Relaxed structures: P63/mmc BaNiO3(10-10) on C2/m Ga2O3(100)

2 cells of BaNiO3(10-10) on 3 of Ga2O3(100), with [1-210] along [001]; the film is strained by +3.4% and −4.3% in the plane and −0.1% along its normal. The learned potential PET-MAD placed the film on the substrate, for up to three pairs of terminations. DFT then relaxed up to 6 Å on each side of the interface, with the rest of the substrate held and the rest of the film rigid, and the same atoms of each slab alone.

The interface (20 Ba, 48 Ga, 20 Ni and 132 O atoms), relaxed in r2SCAN+rVV10:
220
Lattice="0 5.807 0 -9.119 0 0 0 0 60.48" pbc="T T F"
O -7.601 1.219 6.99
O -4.562 1.219 6.99
O -1.522 1.219 6.99
O -7.599 4.522 7.009
O -4.56 4.522 7.009
O -1.52 4.522 7.009
Ga -6.081 5.777 7.267
Ga -3.042 5.777 7.267
Ga -0.002 5.777 7.267
Ga -7.6 2.866 7.868
Ga -4.56 2.866 7.868
Ga -1.52 2.866 7.868
O -6.08 2.854 8.93
O -3.04 2.854 8.93
O -0.001 2.854 8.93
O -6.079 5.8 9.158
O -3.04 5.8 9.158
O 0 5.8 9.158
Ga -7.599 5.769 10.173
Ga -4.559 5.769 10.173
Ga -1.52 5.769 10.173
Ga -6.081 2.958 10.879
Ga -3.042 2.958 10.879
Ga -0.002 2.958 10.879
O -7.601 4.153 11.014
O -4.561 4.153 11.014
O -1.522 4.153 11.014
O -7.6 1.573 11.083
O -4.561 1.573 11.083
O -1.521 1.573 11.083
O -6.079 2.749 12.902
O -3.04 2.749 12.902
O 0 2.749 12.902
O -6.079 0.141 12.99
O -3.04 0.141 12.99
O 0 0.141 12.99
Ga -7.599 1.353 13.07
Ga -4.559 1.353 13.07
Ga -1.52 1.353 13.07
Ga -6.079 4.341 13.878
Ga -3.04 4.341 13.878
Ga 0 4.341 13.878
O -7.599 4.299 14.917
O -4.559 4.299 14.917
O -1.52 4.299 14.917
O -7.599 1.485 15
O -4.559 1.485 15
O -1.52 1.485 15
Ga -6.079 1.442 16.039
Ga -3.04 1.442 16.039
Ga 0 1.442 16.039
Ga -7.599 4.431 16.847
Ga -4.559 4.431 16.847
Ga -1.52 4.431 16.847
O -6.079 5.643 16.927
O -3.04 5.643 16.927
O 0 5.643 16.927
O -6.079 3.035 17.015
O -3.04 3.035 17.015
O 0 3.035 17.015
O -7.599 4.206 18.843
O -4.559 4.206 18.843
O -1.52 4.206 18.843
O -7.599 1.599 18.931
O -4.559 1.599 18.931
O -1.52 1.599 18.931
Ga -6.079 2.811 19.011
Ga -3.04 2.811 19.011
Ga 0 2.811 19.011
Ga -7.599 5.799 19.819
Ga -4.559 5.799 19.819
Ga -1.52 5.799 19.819
O -6.079 2.943 20.942
O -3.04 2.943 20.942
O 0 2.943 20.942
O -6.079 5.756 20.858
O -3.04 5.756 20.858
O 0 5.756 20.858
Ga -7.599 2.9 21.981
Ga -4.559 2.9 21.981
Ga -1.52 2.9 21.981
Ga -6.079 0.081 22.788
Ga -3.04 0.081 22.788
Ga 0 0.081 22.788
O -7.599 1.293 22.868
O -4.559 1.293 22.868
O -1.52 1.293 22.868
O -7.599 4.492 22.956
O -4.559 4.492 22.956
O -1.52 4.492 22.956
O -6.094 5.662 24.783
O -3.025 5.662 24.783
O 0 5.672 24.797
O -6.097 3.048 24.868
O -3.022 3.048 24.868
O 0 3.034 24.881
Ga -4.559 4.241 24.906
Ga -7.615 4.258 24.941
Ga -1.504 4.258 24.941
Ga -6.114 1.444 25.767
Ga -3.006 1.444 25.766
Ga 0 1.444 25.828
O -4.559 1.431 26.747
O -4.559 4.383 26.804
O -7.599 1.426 26.859
O -1.52 1.427 26.858
O -7.624 4.372 26.877
O -1.495 4.371 26.877
Ga -6.063 4.353 27.816
Ga -3.055 4.353 27.816
Ga 0 4.353 27.94
Ga -4.559 1.443 28.653
O -6.045 0.123 28.829
O -3.073 0.122 28.828
O -6.046 2.768 28.81
O -3.072 2.768 28.81
Ga -7.577 1.443 28.874
Ga -1.542 1.443 28.872
O 0 2.762 28.941
O 0 0.126 28.959
O -7.012 1.453 30.97
O -2.112 1.453 30.972
Ba -6.932 4.355 31.031
Ba -2.187 4.355 31.032
O -4.561 0.191 31.639
O -4.561 2.715 31.638
O -0.002 0.153 31.898
O -0.003 2.752 31.896
Ni -5.704 1.453 32.361
Ni -3.419 1.453 32.362
Ni -7.993 1.453 32.523
Ni -1.13 1.453 32.524
O -6.802 0.18 33.18
O -2.321 0.18 33.182
O -6.802 2.726 33.181
O -2.321 2.726 33.182
O -4.562 1.453 33.797
O -0.001 1.453 34.027
Ba -4.558 4.356 34.073
Ba -9.117 4.356 34.167
Ba -6.838 1.453 35.703
Ba -2.278 1.453 35.704
O -6.836 4.357 35.878
O -2.277 4.357 35.878
O -9.116 3.082 36.614
O -4.556 3.082 36.614
O -9.115 5.631 36.614
O -4.556 5.631 36.614
Ni -7.976 4.356 37.342
Ni -5.697 4.357 37.341
Ni -3.417 4.356 37.342
Ni -1.137 4.357 37.341
O -6.836 3.082 38.07
O -2.277 3.082 38.07
O -6.836 5.63 38.069
O -2.276 5.63 38.069
O -9.116 4.357 38.806
O -4.556 4.357 38.806
Ba -9.115 1.453 38.96
Ba -4.556 1.453 38.96
Ba -6.836 4.356 40.582
Ba -2.276 4.356 40.582
O -6.836 1.453 40.735
O -2.277 1.453 40.735
O -9.116 0.179 41.471
O -4.556 0.179 41.471
O -9.115 2.727 41.472
O -4.556 2.727 41.472
Ni -7.976 1.452 42.2
Ni -5.697 1.453 42.199
Ni -3.417 1.452 42.2
Ni -1.137 1.453 42.199
O -6.836 0.179 42.927
O -2.277 0.179 42.927
O -6.836 2.726 42.927
O -2.276 2.726 42.927
O -9.116 1.453 43.663
O -4.556 1.453 43.663
Ba -9.115 4.356 43.817
Ba -4.556 4.356 43.817
Ba -6.836 1.453 45.439
Ba -2.276 1.453 45.439
O -6.836 4.357 45.593
O -2.277 4.357 45.593
O -9.116 3.082 46.329
O -4.556 3.082 46.329
O -9.115 5.631 46.329
O -4.556 5.631 46.329
Ni -7.976 4.356 47.057
Ni -5.697 4.357 47.056
Ni -3.417 4.356 47.057
Ni -1.137 4.357 47.056
O -6.836 3.082 47.784
O -2.277 3.082 47.784
O -6.836 5.63 47.784
O -2.276 5.63 47.784
O -9.116 4.357 48.52
O -4.556 4.357 48.52
Ba -9.115 1.453 48.675
Ba -4.556 1.453 48.675
Ba -6.839 4.356 50.258
Ba -2.279 4.356 50.258
O -6.834 1.455 50.469
O -2.275 1.455 50.469
O -9.114 0.165 51.237
O -4.555 0.165 51.237
O -9.113 2.743 51.236
O -4.553 2.743 51.236
Ni -7.969 1.456 51.973
Ni -5.701 1.455 51.972
Ni -3.41 1.456 51.973
Ni -1.141 1.455 51.972
O -6.836 0.147 52.662
O -2.276 0.147 52.662
O -6.835 2.761 52.663
O -2.275 2.761 52.663
O -9.116 1.454 53.406
O -4.557 1.454 53.406
Ba -9.116 4.36 53.352
Ba -4.556 4.36 53.352

The strained slab of P63/mmc BaNiO3(10-10) alone (20 Ba, 20 Ni and 60 O atoms), relaxed in r2SCAN+rVV10:
100
Lattice="0 5.807 0 -9.119 0 0 0 0 35.84" pbc="T T F"
O -6.835 1.454 6.737
O -2.275 1.454 6.737
Ba -6.835 4.359 6.789
Ba -2.276 4.359 6.789
O -9.114 0.156 7.465
O -4.555 0.156 7.465
O -9.114 2.753 7.465
O -4.555 2.753 7.465
Ni -7.98 1.454 8.158
Ni -5.689 1.454 8.158
Ni -3.421 1.454 8.158
Ni -1.129 1.454 8.158
O -6.835 0.174 8.893
O -2.275 0.174 8.893
O -6.834 2.735 8.893
O -2.275 2.735 8.893
O -9.114 1.454 9.651
O -4.554 1.454 9.651
Ba -9.113 4.357 9.864
Ba -4.553 4.357 9.864
Ba -6.833 1.454 11.416
Ba -2.273 1.454 11.416
O -6.832 4.357 11.605
O -2.272 4.357 11.605
O -9.111 3.083 12.342
O -4.552 3.083 12.342
O -9.111 5.631 12.342
O -4.551 5.631 12.342
Ni -7.972 4.357 13.07
Ni -5.692 4.357 13.069
Ni -3.412 4.357 13.07
Ni -1.133 4.357 13.069
O -6.832 3.083 13.797
O -2.272 3.083 13.797
O -6.831 5.631 13.797
O -2.272 5.631 13.797
O -9.111 4.357 14.533
O -4.552 4.357 14.533
Ba -9.111 1.454 14.687
Ba -4.551 1.454 14.687
Ba -6.831 4.357 16.309
Ba -2.272 4.357 16.309
O -6.832 1.454 16.463
O -2.272 1.454 16.463
O -9.111 0.179 17.199
O -4.552 0.179 17.199
O -9.111 2.728 17.199
O -4.551 2.728 17.199
Ni -7.972 1.453 17.927
Ni -5.692 1.454 17.926
Ni -3.412 1.453 17.927
Ni -1.133 1.454 17.926
O -6.832 0.179 18.655
O -2.272 0.179 18.655
O -6.831 2.727 18.654
O -2.272 2.727 18.654
O -9.111 1.454 19.391
O -4.552 1.454 19.391
Ba -9.111 4.357 19.545
Ba -4.551 4.357 19.545
Ba -6.831 1.453 21.167
Ba -2.272 1.453 21.167
O -6.832 4.357 21.32
O -2.272 4.357 21.32
O -9.111 3.083 22.056
O -4.552 3.083 22.056
O -9.111 5.631 22.057
O -4.551 5.631 22.057
Ni -7.972 4.357 22.785
Ni -5.692 4.357 22.784
Ni -3.412 4.357 22.785
Ni -1.133 4.357 22.784
O -6.832 3.083 23.512
O -2.272 3.083 23.512
O -6.831 5.631 23.512
O -2.272 5.631 23.512
O -9.111 4.357 24.248
O -4.552 4.357 24.248
Ba -9.111 1.454 24.402
Ba -4.551 1.454 24.402
Ba -6.834 4.356 25.985
Ba -2.275 4.356 25.985
O -6.83 1.456 26.197
O -2.27 1.456 26.197
O -9.11 0.166 26.965
O -4.55 0.166 26.965
O -9.108 2.743 26.963
O -4.549 2.743 26.963
Ni -7.965 1.456 27.7
Ni -5.696 1.456 27.7
Ni -3.405 1.456 27.7
Ni -1.137 1.456 27.7
O -6.831 0.147 28.39
O -2.272 0.147 28.39
O -6.83 2.762 28.391
O -2.271 2.762 28.391
O -9.112 1.455 29.133
O -4.552 1.455 29.133
Ba -9.111 4.361 29.079
Ba -4.552 4.361 29.079
